Relaxed surfaces of Ti3B4Hg2 (P-3m1)

Miller indices refer to the conventional cell with roughly a = 3.1 Å, c = 13.8 Å. A slab's termination, or an adsorbate's site, needn't be the most stable one. Unless it was free, the lattice is the bulk crystal's, which may come from another functional.

A (0001) slab (4 B, 2 Hg and 3 Ti atoms), relaxed in r2SCAN:
9
Lattice="3.0689 0 0 -1.5345 2.6578 0 0 0 25.5781" pbc="T T F"
Hg 1.534 0.886 7.305
Ti 0 0 9.659
B 1.534 0.886 11.179
B 0 1.772 11.167
Ti 0 0 12.789
B 1.534 0.886 14.411
B 0 1.772 14.399
Ti 0 0 15.919
Hg 0 1.772 18.273

A (01-13) slab (20 B, 10 Hg and 15 Ti atoms), relaxed in r2SCAN:
45
Lattice="3.0689 0 0 -1.5345 15.6517 0 0 0 25.2466" pbc="T T F"
Hg 1.534 6.349 7.218
Ti 0 8.934 7.448
B 1.534 10.477 7.625
Hg 0 3.581 7.866
B 0 11.044 8.214
Ti 1.534 12.87 8.24
B 0 14.57 8.161
Ti 1.534 1.197 8.732
B 1.534 15.119 8.692
Ti 1.534 10.161 9.828
B 0 11.917 9.784
Hg 0 7.63 9.943
B 0 0.395 10.264
Hg 1.534 5.024 10.343
B 1.534 12.399 10.529
Ti 0 14.225 10.458
Ti 0 2.625 10.877
B 1.534 0.886 10.994
B 1.534 13.311 12.047
Ti 0 11.578 12.103
B 1.534 1.847 12.474
Hg 1.534 9.132 12.472
Ti 0 0 12.623
Hg 0 6.519 12.774
B 0 13.804 12.773
Ti 1.534 4.074 13.144
B 0 2.34 13.199
B 0 14.766 14.252
Ti 1.534 13.027 14.369
B 0 3.253 14.718
Ti 1.534 1.427 14.788
Hg 0 10.628 14.903
B 1.534 15.257 14.982
Hg 1.534 8.022 15.303
Ti 0 5.491 15.418
B 1.534 3.734 15.463
Ti 0 14.454 16.514
B 0 0.533 16.555
Ti 0 2.782 17.007
B 1.534 4.607 17.033
B 1.534 1.081 17.086
Hg 1.534 12.07 17.38
B 0 5.175 17.621
Ti 1.534 6.717 17.798
Hg 0 9.302 18.029

A (11-20) slab (28 B, 14 Hg and 21 Ti atoms), relaxed in r2SCAN:
63
Lattice="5.3156 0 0 0 13.4685 0 0 0 23.9068" pbc="T T F"
Hg 1.766 5.305 7.038
Hg 3.549 8.163 7.038
Ti 0.003 2.915 7.304
Ti 5.312 10.554 7.304
Ti 0 0 7.43
B 1.789 1.58 7.42
B 3.531 1.601 7.411
B 1.784 11.868 7.411
B 3.527 11.889 7.42
Hg 4.455 5.422 8.56
Hg 0.861 8.046 8.56
Ti 2.655 3.112 8.832
Ti 2.661 10.357 8.832
Ti 2.658 0 8.884
B 0.885 1.606 8.913
B 4.432 1.593 8.912
B 0.883 11.875 8.912
B 4.431 11.863 8.913
Hg 1.77 5.491 10.321
Hg 3.546 7.977 10.321
Ti 0 0 10.448
B 1.773 1.629 10.43
B 3.545 1.644 10.43
Ti 0.011 3.134 10.413
Ti 5.305 10.334 10.413
B 1.77 11.825 10.43
B 3.542 11.84 10.43
Ti 2.658 0 11.953
B 0.889 1.641 11.953
B 4.427 1.634 11.953
Ti 2.66 3.154 11.953
Hg 4.44 5.458 11.953
Hg 0.876 8.01 11.953
Ti 2.656 10.315 11.953
B 0.888 11.835 11.953
B 4.427 11.827 11.953
Ti 0 0 13.458
B 1.773 1.629 13.477
B 3.545 1.644 13.477
Ti 0.011 3.134 13.493
Ti 5.305 10.334 13.493
B 1.77 11.825 13.477
B 3.542 11.84 13.477
Hg 1.77 5.491 13.586
Hg 3.546 7.977 13.586
Ti 2.658 0 15.023
B 0.885 1.606 14.994
B 4.432 1.593 14.995
B 0.883 11.875 14.995
B 4.431 11.863 14.994
Ti 2.655 3.112 15.075
Ti 2.661 10.357 15.075
Hg 4.455 5.422 15.347
Hg 0.861 8.046 15.347
Ti 0 0 16.476
B 1.789 1.58 16.487
B 3.531 1.601 16.496
B 1.784 11.868 16.496
B 3.527 11.889 16.487
Ti 0.003 2.915 16.603
Ti 5.312 10.554 16.603
Hg 1.766 5.305 16.869
Hg 3.549 8.163 16.869

A (11-21) slab (28 B, 14 Hg and 21 Ti atoms), relaxed in r2SCAN with the first 25 atoms held:
63
Lattice="5.3156 0 0 2.6578 13.5556 0 0 0 25.079" pbc="T T F"
Ti 2.658 9.758 10.661
B 4.43 11.251 10.831
B 6.201 11.266 10.833
Ti 2.658 12.861 11.015
B 1.772 0.9 11.197
B 3.544 0.915 11.198
Ti 5.316 2.408 11.368
Hg 1.772 4.709 11.631
Hg 3.544 7.283 11.924
Ti 5.316 9.584 12.186
B 3.544 11.092 12.358
B 7.087 11.077 12.356
Ti 5.316 12.687 12.54
B 0.886 0.742 12.723
B 4.43 0.726 12.721
Ti 2.658 2.235 12.893
Hg 4.43 4.536 13.155
Hg 6.201 7.109 13.448
Ti 2.658 9.41 13.711
B 4.43 10.903 13.881
B 6.201 10.919 13.882
Ti 2.658 12.513 14.064
B 1.772 0.553 14.246
B 3.544 0.568 14.248
Ti 5.316 2.061 14.418
Hg 6.334 7.884 7.125
Ti 2.675 10.277 7.612
B 4.448 11.586 7.835
B 6.189 11.589 7.841
Ti 2.661 13.189 8.032
Hg 1.783 4.91 8.077
B 1.791 1.218 8.202
B 3.532 1.238 8.195
Ti 5.322 2.551 8.238
Hg 3.634 7.624 8.611
Ti 5.326 9.945 9.118
B 3.545 11.446 9.328
B 7.093 11.433 9.328
Ti 5.318 13.03 9.464
B 0.885 1.067 9.688
B 4.433 1.056 9.684
Hg 4.454 4.927 9.694
Ti 2.659 2.571 9.789
Hg 6.236 7.427 10.345
Hg 1.738 4.391 14.734
Ti 5.315 9.247 15.29
Hg 3.519 6.891 15.385
B 3.54 10.762 15.395
B 7.089 10.752 15.391
Ti 5.313 12.344 15.615
B 0.88 0.385 15.751
B 4.428 0.373 15.751
Ti 2.648 1.874 15.961
Hg 4.339 4.194 16.468
Ti 2.651 9.267 16.841
B 4.441 10.581 16.884
B 6.183 10.6 16.877
Hg 6.191 6.909 17.002
Ti 2.654 12.185 17.047
B 1.784 0.229 17.238
B 3.525 0.233 17.244
Ti 5.298 1.542 17.467
Hg 1.639 3.934 17.954

A (10-13) slab (20 B, 10 Hg and 15 Ti atoms), relaxed in r2SCAN with the first 18 atoms held:
45
Lattice="3.0689 0 0 1.5345 15.6517 0 0 0 25.8013" pbc="T T F"
B 3.069 8.39 10.82
Ti 1.534 10.236 10.883
B 3.069 12.082 10.946
Ti 3.069 6.195 11.579
B 1.534 7.952 11.59
Hg 3.069 3.299 11.924
Hg 3.069 0.167 12.129
B 3.069 11.166 12.463
Ti 1.534 12.923 12.474
B 1.534 7.036 13.107
Ti 3.069 8.882 13.17
B 1.534 10.728 13.233
Ti 1.534 4.841 13.866
B 3.069 6.598 13.877
Hg 1.534 1.945 14.211
Hg 3.069 14.465 14.416
B 1.534 9.812 14.75
Ti 3.069 11.569 14.761
Hg 3.069 2.686 6.834
Hg 3.069 5.969 7.275
Ti 1.534 15.464 7.863
B 3.069 13.904 7.984
B 1.534 9.822 8.629
B 1.534 13.369 8.589
Ti 3.069 11.535 8.666
B 3.069 9.297 9.196
Ti 1.534 7.571 9.283
Hg 1.534 1.595 9.609
Hg 1.534 4.594 9.625
B 1.534 12.513 10.164
Ti 3.069 14.29 10.209
B 3.069 5.718 15.397
Ti 1.534 7.546 15.41
B 3.069 9.375 15.5
Ti 3.069 3.497 16.125
B 1.534 5.288 16.165
Hg 1.534 13.066 16.83
Hg 3.069 0.375 16.914
Ti 1.534 10.212 16.96
B 3.069 8.519 17.149
B 1.534 4.46 17.746
Ti 3.069 6.271 17.656
B 1.534 7.993 17.691
B 3.069 3.916 18.348
Ti 1.534 2.356 18.357

A (11-23) slab (32 B, 16 Hg and 24 Ti atoms), relaxed in r2SCAN with the first 30 atoms held:
72
Lattice="5.3156 0 0 2.6578 14.2335 0 0 0 28.3822" pbc="T T F"
Hg 3.544 5.613 11.706
Ti 2.658 11.256 12.013
Hg 4.43 2.665 12.32
Ti 5.316 7.804 12.455
B 4.43 12.775 12.532
B 6.201 12.789 12.537
B 1.772 9.226 12.941
B 3.544 9.241 12.946
Ti 2.658 14.211 13.023
Hg 6.201 5.117 13.158
Ti 5.316 10.76 13.465
Hg 1.772 2.169 13.772
Ti 2.658 7.308 13.907
B 3.544 12.293 13.989
B 7.087 12.278 13.984
B 4.43 8.73 14.393
B 6.201 8.744 14.398
Ti 5.316 13.715 14.475
Hg 3.544 4.62 14.61
Ti 2.658 10.263 14.917
Hg 4.43 1.673 15.224
Ti 5.316 6.812 15.359
B 4.43 11.782 15.436
B 6.201 11.797 15.441
B 1.772 8.234 15.845
B 3.544 8.248 15.85
Ti 2.658 13.218 15.927
Hg 0.886 4.124 16.062
Ti 5.316 9.767 16.369
Hg 1.772 1.176 16.676
Hg 6.279 7.524 7.037
Ti 2.675 9.528 8.127
B 4.456 10.708 8.645
Hg 3.581 6.764 8.663
B 6.193 10.718 8.65
Ti 2.661 12.24 9.178
Ti 5.344 8.829 9.545
B 4.444 13.731 9.68
B 6.192 13.76 9.678
Ti 5.333 0.807 10.037
Hg 6.259 6.036 10.13
B 3.548 10.241 10.071
B 7.097 10.238 10.069
Hg 1.71 3.16 10.421
Ti 5.32 11.76 10.546
Ti 2.641 8.289 11.017
B 3.542 13.265 11.104
B 7.088 13.256 11.095
Ti 2.648 0.485 11.509
B 4.429 9.716 11.496
B 6.203 9.729 11.5
Ti 2.668 6.305 16.873
B 3.544 11.307 16.886
B 7.086 11.293 16.883
B 4.431 7.758 17.278
B 6.201 7.766 17.287
Ti 5.332 12.734 17.366
Ti 2.653 9.263 17.836
Hg 3.605 3.629 17.961
Hg 4.372 0.754 18.252
Ti 5.298 5.983 18.346
B 4.425 10.782 18.312
B 6.192 10.785 18.313
B 1.781 7.263 18.704
B 3.529 7.291 18.702
Ti 2.629 12.194 18.837
Ti 5.312 8.783 19.204
Hg 1.735 0.026 19.719
B 3.518 10.315 19.737
B 7.096 10.304 19.732
Ti 5.298 11.495 20.255
Hg 7.01 13.499 21.345

A (11-23) slab (48 B, 24 Hg and 36 Ti atoms), relaxed in r2SCAN with the first 30 atoms held:
108
Lattice="5.3156 0 0 2.6578 14.2335 0 0 0 34.1902" pbc="T T F"
Hg 3.544 4.62 14.61
Ti 2.658 10.263 14.917
Hg 4.43 1.673 15.224
Ti 5.316 6.812 15.359
B 4.43 11.782 15.436
B 6.201 11.797 15.441
B 1.772 8.234 15.845
B 3.544 8.248 15.85
Ti 2.658 13.218 15.927
Hg 0.886 4.124 16.062
Ti 5.316 9.767 16.369
Hg 1.772 1.176 16.676
Ti 2.658 6.315 16.811
B 3.544 11.3 16.893
B 7.087 11.286 16.888
B 4.43 7.737 17.297
B 6.201 7.752 17.302
Ti 5.316 12.722 17.379
Hg 3.544 3.628 17.514
Ti 2.658 9.271 17.821
Hg 4.43 0.68 18.128
Ti 5.316 5.819 18.263
B 4.43 10.79 18.34
B 6.201 10.804 18.345
B 1.772 7.241 18.749
B 3.544 7.255 18.754
Ti 2.658 12.226 18.831
Hg 0.886 3.131 18.966
Ti 5.316 8.774 19.273
Hg 1.772 0.184 19.58
Hg 6.276 7.521 7.023
Ti 2.678 9.495 8.149
Hg 3.597 6.758 8.609
B 4.458 10.671 8.67
B 6.198 10.685 8.676
Ti 2.666 12.187 9.189
Ti 5.348 8.799 9.566
B 4.45 13.666 9.669
B 6.198 13.694 9.665
Ti 5.335 0.738 9.974
Hg 6.309 6.019 10.087
B 3.551 10.204 10.097
B 7.1 10.203 10.096
Hg 1.74 3.111 10.212
Ti 5.323 11.721 10.568
Ti 2.645 8.256 11.037
B 3.546 13.233 11.106
B 7.094 13.223 11.098
Ti 2.657 0.455 11.473
B 4.433 9.684 11.519
B 6.204 9.698 11.524
Hg 3.626 5.555 11.56
Hg 4.44 2.736 11.907
Ti 2.662 11.225 12.057
Ti 5.314 7.765 12.483
B 4.432 12.773 12.548
B 6.201 12.79 12.55
B 1.772 9.202 12.961
B 3.546 9.208 12.962
Ti 2.658 14.213 13.013
Hg 6.223 5.088 13.093
Ti 5.316 10.747 13.489
Hg 1.781 2.238 13.594
Ti 2.654 7.279 13.916
B 3.544 12.297 13.997
B 7.085 12.285 13.994
B 4.43 8.718 14.401
B 6.203 8.73 14.406
Ti 5.314 13.727 14.479
Ti 2.659 5.311 19.711
B 3.544 10.32 19.789
B 7.086 10.307 19.784
B 4.429 6.741 20.193
B 6.204 6.752 20.196
Ti 5.32 11.759 20.274
Hg 3.534 2.567 20.596
Ti 2.657 8.291 20.701
Hg 7.066 13.95 21.098
Ti 5.316 4.824 21.178
B 4.427 9.83 21.228
B 6.201 9.836 21.229
B 1.772 6.248 21.64
B 3.541 6.265 21.642
Ti 2.66 11.273 21.708
Ti 5.312 7.812 22.133
Hg 0.875 2.068 22.283
Hg 4.348 13.482 22.63
Ti 2.658 4.349 22.718
B 1.769 9.34 22.666
B 3.541 9.354 22.671
B 4.427 5.805 23.084
B 6.195 5.814 23.092
Ti 5.328 10.782 23.153
Ti 2.65 7.317 23.622
Hg 3.575 1.693 23.979
B 4.423 8.834 24.093
B 6.189 8.835 24.094
Hg 6.979 13.018 24.103
Ti 5.296 4.066 24.216
B 1.775 5.344 24.525
B 3.523 5.372 24.521
Ti 2.626 10.239 24.624
Ti 5.307 6.85 25.001
B 1.775 8.353 25.514
B 3.515 8.367 25.52
Hg 4.376 12.28 25.581
Ti 5.296 9.543 26.041
Hg 7.013 11.517 27.168

A (11-22) slab (28 B, 14 Hg and 21 Ti atoms), relaxed in r2SCAN with the first 25 atoms held:
63
Lattice="5.3156 0 0 0 13.8137 0 0 0 26.0935" pbc="T T F"
B 0.886 10.544 11.194
B 4.43 10.529 11.191
Hg 1.772 3.939 11.263
Ti 2.658 12.109 11.551
Hg 3.544 6.465 11.838
B 0.886 13.689 11.911
B 4.43 13.674 11.907
Ti 2.658 1.34 12.244
Ti 0 8.723 12.353
B 1.772 10.188 12.687
B 3.544 10.203 12.69
Hg 4.43 3.599 12.759
Ti 0 11.768 13.047
Hg 0.886 6.124 13.334
B 1.772 13.333 13.403
B 3.544 13.348 13.407
Ti 0 1 13.741
Ti 2.658 8.382 13.849
B 4.43 9.847 14.183
B 0.886 9.862 14.186
Hg 1.772 3.258 14.255
Ti 2.658 11.427 14.543
Hg 3.544 5.783 14.831
B 0.886 13.007 14.903
B 4.43 12.992 14.899
Hg 0.999 7.809 7.027
Ti 2.689 9.941 7.879
B 0.877 11.199 8.261
B 4.455 11.195 8.252
Hg 3.628 7.159 8.65
Ti 2.661 12.777 8.624
B 0.874 0.541 8.966
B 4.443 0.514 8.969
Ti 2.672 1.852 9.185
Hg 4.341 4.266 9.333
Ti 0.008 9.411 9.355
B 1.78 10.879 9.718
B 3.547 10.895 9.721
Ti 0.005 12.451 10.028
Hg 0.957 6.731 10.217
B 1.772 0.187 10.424
B 3.54 0.196 10.431
Ti 5.304 1.686 10.688
Ti 2.655 9.062 10.867
Ti 2.66 0.661 15.226
Ti 0.012 8.037 15.405
B 1.775 9.527 15.662
B 3.543 9.536 15.67
Hg 4.358 2.992 15.876
Ti 5.311 11.085 16.065
B 1.769 12.642 16.373
B 3.535 12.658 16.376
Ti 5.307 0.311 16.739
Hg 0.974 5.457 16.761
Ti 2.643 7.871 16.909
B 0.873 9.209 17.125
B 4.442 9.182 17.127
Hg 1.687 2.563 17.444
Ti 2.655 10.759 17.469
B 0.86 12.341 17.841
B 4.439 12.338 17.832
Ti 2.627 13.595 18.215
Hg 4.317 1.914 19.066

A (11-24) slab (32 B, 16 Hg and 24 Ti atoms), relaxed in r2SCAN with the first 40 atoms held:
72
Lattice="5.3156 0 0 0 14.8012 0 0 0 28.9852" pbc="T T F"
B 0.886 8.886 11.732
B 4.43 8.872 11.726
B 1.772 12.444 11.667
B 3.544 12.458 11.674
Hg 4.43 1.768 11.861
Ti 0 13.825 12.297
Ti 2.658 10.347 12.398
Ti 0 6.869 12.499
Hg 0.886 4.125 12.935
B 1.772 8.236 13.122
B 3.544 8.25 13.129
B 0.886 11.821 13.07
B 4.43 11.808 13.064
Hg 1.772 1.131 13.257
Ti 2.658 13.189 13.693
Ti 0 9.711 13.794
Ti 2.658 6.232 13.896
Hg 3.544 3.489 14.332
B 0.886 7.614 14.525
B 4.43 7.6 14.519
B 1.772 11.171 14.46
B 3.544 11.185 14.466
Hg 4.43 0.495 14.654
Ti 0 12.552 15.09
Ti 2.658 9.074 15.191
Ti 0 5.596 15.292
Hg 0.886 2.852 15.728
B 1.772 6.963 15.915
B 3.544 6.977 15.921
B 0.886 10.549 15.863
B 4.43 10.535 15.856
Hg 1.772 14.66 16.05
Ti 2.658 11.916 16.486
Ti 0 8.438 16.587
Ti 2.658 4.96 16.688
Hg 3.544 2.216 17.124
B 0.886 6.341 17.318
B 4.43 6.327 17.311
B 1.772 9.899 17.253
B 3.544 9.913 17.259
Hg 0.933 7.177 7.074
Ti 2.682 9.047 8.355
Hg 3.554 6.255 8.593
B 0.881 10.177 9.001
B 4.455 10.173 8.996
Ti 0.019 8.216 9.685
Ti 2.663 11.633 9.672
Hg 0.966 5.43 10.079
B 0.875 13.106 10.334
B 4.455 13.084 10.332
B 1.783 9.543 10.362
B 3.549 9.552 10.365
Ti 2.684 14.338 10.828
Ti 0.006 11.013 10.989
Ti 2.656 7.506 11.1
Hg 3.603 4.707 11.372
Hg 4.37 14.078 17.613
Ti 0.002 11.278 17.885
Ti 2.652 7.772 17.997
Ti 5.29 4.447 18.157
B 0.875 9.241 18.623
B 4.424 9.233 18.62
B 1.783 5.679 18.651
B 3.519 5.701 18.654
Hg 1.692 13.355 18.907
Ti 5.31 7.152 19.313
Ti 2.639 10.568 19.3
B 1.777 8.608 19.984
B 3.518 8.612 19.989
Hg 4.42 12.53 20.392
Ti 5.291 9.738 20.63
Hg 1.725 11.608 21.911

A (11-25) slab (32 B, 16 Hg and 24 Ti atoms), relaxed in r2SCAN with the first 40 atoms held:
72
Lattice="5.3156 0 0 2.6578 15.5005 0 0 0 29.4175" pbc="T T F"
B 4.43 8.016 11.907
B 6.201 8.03 11.914
B 3.544 11.592 12.178
B 7.087 11.579 12.17
Ti 5.316 5.951 12.496
Hg 1.772 0.169 12.734
Hg 0.886 3.179 12.683
Ti 2.658 9.424 12.709
Ti 5.316 12.898 12.921
B 1.772 7.257 13.24
B 3.544 7.27 13.248
B 4.43 10.819 13.503
B 6.201 10.832 13.511
Ti 2.658 5.192 13.83
Hg 3.544 2.42 14.017
Ti 5.316 8.665 14.042
Hg 7.087 14.91 14.068
Ti 2.658 12.138 14.255
B 4.43 6.497 14.573
B 6.201 6.511 14.581
B 1.772 10.06 14.837
B 3.544 10.073 14.844
Ti 5.316 4.432 15.163
Hg 0.886 1.66 15.35
Ti 2.658 7.905 15.375
Hg 4.43 14.15 15.401
Ti 5.316 11.378 15.588
B 1.772 5.738 15.907
B 3.544 5.751 15.914
B 4.43 9.3 16.17
B 6.201 9.313 16.178
Ti 2.658 3.673 16.496
Hg 3.544 0.901 16.683
Ti 5.316 7.146 16.709
Hg 7.087 13.391 16.734
Ti 2.658 10.619 16.921
B 0.886 4.991 17.248
B 4.43 4.978 17.24
B 1.772 8.541 17.503
B 3.544 8.554 17.511
Hg 6.24 6.737 7.137
Hg 3.538 5.687 8.564
Ti 2.679 8.498 8.565
B 4.454 9.56 9.307
B 6.195 9.564 9.31
Ti 5.336 7.551 9.814
Hg 0.941 4.724 9.98
Ti 2.661 10.952 10.11
B 1.781 8.813 10.609
B 3.548 8.818 10.612
B 4.455 12.334 10.899
B 6.189 12.355 10.902
Hg 3.586 3.955 11.234
Ti 2.645 6.727 11.154
Ti 5.321 10.216 11.366
Ti 2.683 13.539 11.498
Ti 5.29 3.031 17.919
Ti 2.652 6.354 18.052
Hg 4.387 12.615 18.183
Ti 5.328 9.843 18.264
B 1.784 4.215 18.516
B 3.518 4.236 18.519
B 4.425 7.752 18.805
B 6.192 7.757 18.808
Ti 5.312 5.618 19.308
Hg 7.032 11.846 19.437
Ti 2.638 9.019 19.603
B 1.778 7.006 20.107
B 3.519 7.01 20.111
Ti 5.294 8.072 20.852
Hg 4.435 10.883 20.854
Hg 1.733 9.833 22.281

A (12-33) slab (44 B, 22 Hg and 33 Ti atoms), relaxed in r2SCAN:
99
Lattice="8.1196 0 0 -0.58 13.8015 0 0 0 25.1024" pbc="T T F"
Hg 6.352 8.087 6.998
Ti 0.04 10.381 7.329
B 1.819 11.598 7.506
Hg 4.53 5.123 7.606
B 7.618 1.129 7.84
B 3.475 11.764 7.757
Ti 5.213 13.353 7.808
Hg 3.443 8.026 7.939
B 1.137 1.268 8.017
Ti 2.862 2.686 7.999
Hg 1.597 5.312 8.268
Ti 5.243 10.414 8.284
B 6.961 11.84 8.412
B 4.628 1.373 8.649
B 0.594 11.973 8.689
Ti 2.343 13.579 8.692
B 6.359 1.532 8.864
Ti 0.035 2.998 8.953
Hg 0.611 8.105 8.989
Ti 2.331 10.516 9.327
Hg 6.932 5.603 9.401
B 4.073 12.077 9.365
B 1.744 1.617 9.626
B 5.81 12.147 9.675
Ti -0.574 13.78 9.68
B 3.485 1.694 9.934
Ti 5.177 3.265 9.87
Hg 5.775 8.35 10.295
Ti 7.551 10.714 10.303
B 1.167 12.271 10.327
Ti 5.231 0.213 10.628
B 6.951 1.879 10.564
Hg 4.051 5.851 10.684
B 2.906 12.357 10.65
B 0.571 1.951 10.899
Ti 2.331 3.495 10.854
Hg 2.885 8.555 11.324
Ti 4.636 10.927 11.31
B 6.386 12.474 11.312
B 4.057 2.097 11.544
Hg 1.135 6.06 11.536
Ti 2.322 0.43 11.603
B 0.005 12.568 11.62
Ti 7.539 3.739 11.847
B 5.798 2.189 11.851
Ti 1.742 11.162 12.293
B 3.483 12.71 12.275
Hg -0.016 8.796 12.38
B 1.155 2.326 12.513
Ti 7.54 0.658 12.551
B 5.225 12.792 12.59
Hg 6.395 6.321 12.722
B 2.896 2.408 12.828
Ti 4.638 3.956 12.809
Ti 6.96 11.379 13.256
B 0.582 12.929 13.252
Ti 4.637 0.886 13.499
B 6.375 2.549 13.482
Hg 5.245 9.058 13.566
B 2.323 13.021 13.558
B -0.006 2.644 13.791
Ti 1.743 4.191 13.793
Hg 3.495 6.562 13.778
Ti 4.049 11.622 14.249
B 5.808 13.167 14.204
Hg 2.329 9.267 14.418
Ti 1.729 1.103 14.474
B 3.473 2.76 14.452
B 7.548 13.239 14.539
B 5.212 2.847 14.776
Ti 6.949 4.403 14.799
Hg 0.605 6.768 14.807
Ti 1.202 11.852 15.232
B 2.895 13.424 15.168
Ti 6.954 1.337 15.422
B 0.57 2.971 15.428
B 4.635 13.501 15.476
B 2.307 3.041 15.737
Hg 7.568 9.515 15.702
Ti 4.049 4.602 15.775
Hg 5.769 7.012 16.113
Ti 6.344 12.12 16.149
B 0.021 13.585 16.239
Ti 4.036 1.538 16.411
B 5.786 3.144 16.414
B 1.752 13.745 16.454
B 7.538 3.277 16.69
Ti 1.136 4.703 16.818
Hg 4.783 9.806 16.834
B 5.823 0.048 17.085
Ti 3.518 12.432 17.103
Hg 2.937 7.092 17.164
B 7.462 0.187 17.262
Ti 1.167 1.765 17.295
B 2.905 3.353 17.346
Hg 1.85 9.994 17.496
B 4.561 3.519 17.597
Ti 6.34 4.736 17.774
Hg 0.028 7.03 18.104

A (21-31) slab (44 B, 22 Hg and 33 Ti atoms), relaxed in r2SCAN:
99
Lattice="8.1196 0 0 2.8999 13.5059 0 0 0 26.1946" pbc="T T F"
Hg 8.731 7.793 7.404
B 4.233 1.056 7.734
B 5.823 1.034 7.833
Hg 1.171 4.859 8.094
Ti 2.379 9.985 8.139
Ti 7.591 2.423 8.152
Ti 10.507 12.986 8.209
Hg 5.805 7.652 8.438
B 4.067 11.376 8.446
B 1.145 1.05 8.497
B 2.909 1.071 8.698
B 5.775 11.353 8.8
Ti 7.519 9.944 8.997
Hg 6.418 4.901 9.102
Ti 7.526 12.917 9.138
Ti 4.731 2.576 9.198
Hg 2.933 7.528 9.392
B 9.296 11.354 9.423
B 6.407 1.011 9.472
B 8.136 1.034 9.82
B 2.9 11.376 9.787
Ti 4.627 9.851 10.009
Ti 1.738 2.539 10.066
Ti 4.655 12.945 10.072
Hg 3.515 4.9 10.249
B 3.49 1.05 10.422
B 6.374 11.315 10.434
Hg 8.099 7.533 10.593
B 8.118 11.323 10.74
B 5.227 1.033 10.797
Ti 9.86 9.813 11.038
Ti 6.981 2.547 11.11
Ti 9.867 12.922 11.125
Hg 8.737 4.877 11.389
B 3.484 11.299 11.436
B 0.596 1.037 11.465
Hg 5.165 7.488 11.636
B 2.332 1.054 11.764
B 5.217 11.301 11.754
Ti 4.079 2.55 12.125
Ti 6.953 9.79 12.055
Ti 6.962 12.917 12.101
Hg 5.856 4.845 12.422
B 8.697 11.284 12.418
B 5.807 1.03 12.452
Hg 2.275 7.475 12.675
B 7.547 1.041 12.785
B 10.435 11.287 12.759
Ti 1.18 2.539 13.121
Ti 4.04 9.771 13.074
Ti 4.06 12.908 13.097
B 2.904 1.023 13.436
B 5.792 11.27 13.41
Hg 2.945 4.836 13.519
B 7.532 11.28 13.742
B 4.642 1.026 13.777
Hg 7.484 7.465 13.772
Ti 6.387 2.521 14.14
Ti 9.26 9.76 14.07
Ti 9.277 12.899 14.093
B 8.123 1.009 14.44
B 2.888 11.257 14.431
Hg 8.175 4.822 14.558
B 4.624 11.274 14.73
B 1.735 1.011 14.759
Hg 4.603 7.434 14.805
Ti 6.358 9.764 15.085
Ti 6.373 12.895 15.069
Ti 3.479 2.498 15.157
B 8.113 11.277 15.397
B 5.221 0.988 15.454
Hg 5.24 4.778 15.602
B 6.966 0.995 15.76
B 9.849 11.261 15.772
Hg 1.705 7.41 15.945
Ti 3.481 9.772 16.128
Ti 3.465 12.871 16.122
Ti 0.592 2.46 16.185
B 2.32 0.935 16.407
B 5.203 11.277 16.374
B 6.933 11.299 16.722
B 4.043 0.957 16.771
Hg 2.287 4.782 16.802
Ti 8.608 9.735 16.997
Hg 6.921 7.409 17.092
Ti 8.714 12.9 17.056
Ti 5.82 2.367 17.198
B 7.564 0.957 17.395
B 10.43 11.24 17.496
B 1.153 0.935 17.748
B 4.075 11.261 17.698
Hg 7.534 4.658 17.756
Ti 5.748 9.887 18.043
Ti 5.732 12.831 17.986
Ti 2.841 2.325 18.056
Hg 4.049 7.452 18.101
B 7.516 11.277 18.362
B 9.106 11.255 18.461
Hg 4.608 4.518 18.791
